Relaxed crystal structures

Cs2LiYF6 (Fm-3m), relaxed in r2SCAN:
{"group": "Fm-3m", "cell": {"a": 8.799}, "sites": [["Cs", "8c", 0.25, 0.25, 0.25], ["Li", "4a", 0, 0, 0], ["Y", "4b", 0.5, 0.5, 0.5], ["F", "24e", 0.2514, 0, 0]]}

Cs2TlYF6 (Fm-3m), relaxed in r2SCAN:
{"group": "Fm-3m", "cell": {"a": 9.646}, "sites": [["Cs", "8c", 0.25, 0.25, 0.25], ["Tl", "4a", 0, 0, 0], ["Y", "4b", 0.5, 0.5, 0.5], ["F", "24e", 0.2756, 0, 0]]}

Cs3YF6 (Fm-3m), relaxed in r2SCAN:
{"group": "Fm-3m", "cell": {"a": 9.927}, "sites": [["Cs", "8c", 0.25, 0.25, 0.25], ["Cs", "4a", 0, 0, 0], ["Y", "4b", 0.5, 0.5, 0.5], ["F", "24e", 0.2821, 0, 0]]}

NaTl2YF6 (Fm-3m), relaxed in r2SCAN:
{"group": "Fm-3m", "cell": {"a": 8.806}, "sites": [["Tl", "8c", 0.25, 0.25, 0.25], ["Na", "4a", 0, 0, 0], ["Y", "4b", 0.5, 0.5, 0.5], ["F", "24e", 0.2545, 0, 0]]}

K2LiYF6 (Fm-3m), relaxed in r2SCAN:
{"group": "Fm-3m", "cell": {"a": 8.38}, "sites": [["K", "8c", 0.25, 0.25, 0.25], ["Li", "4a", 0, 0, 0], ["Y", "4b", 0.5, 0.5, 0.5], ["F", "24e", 0.2431, 0, 0]]}
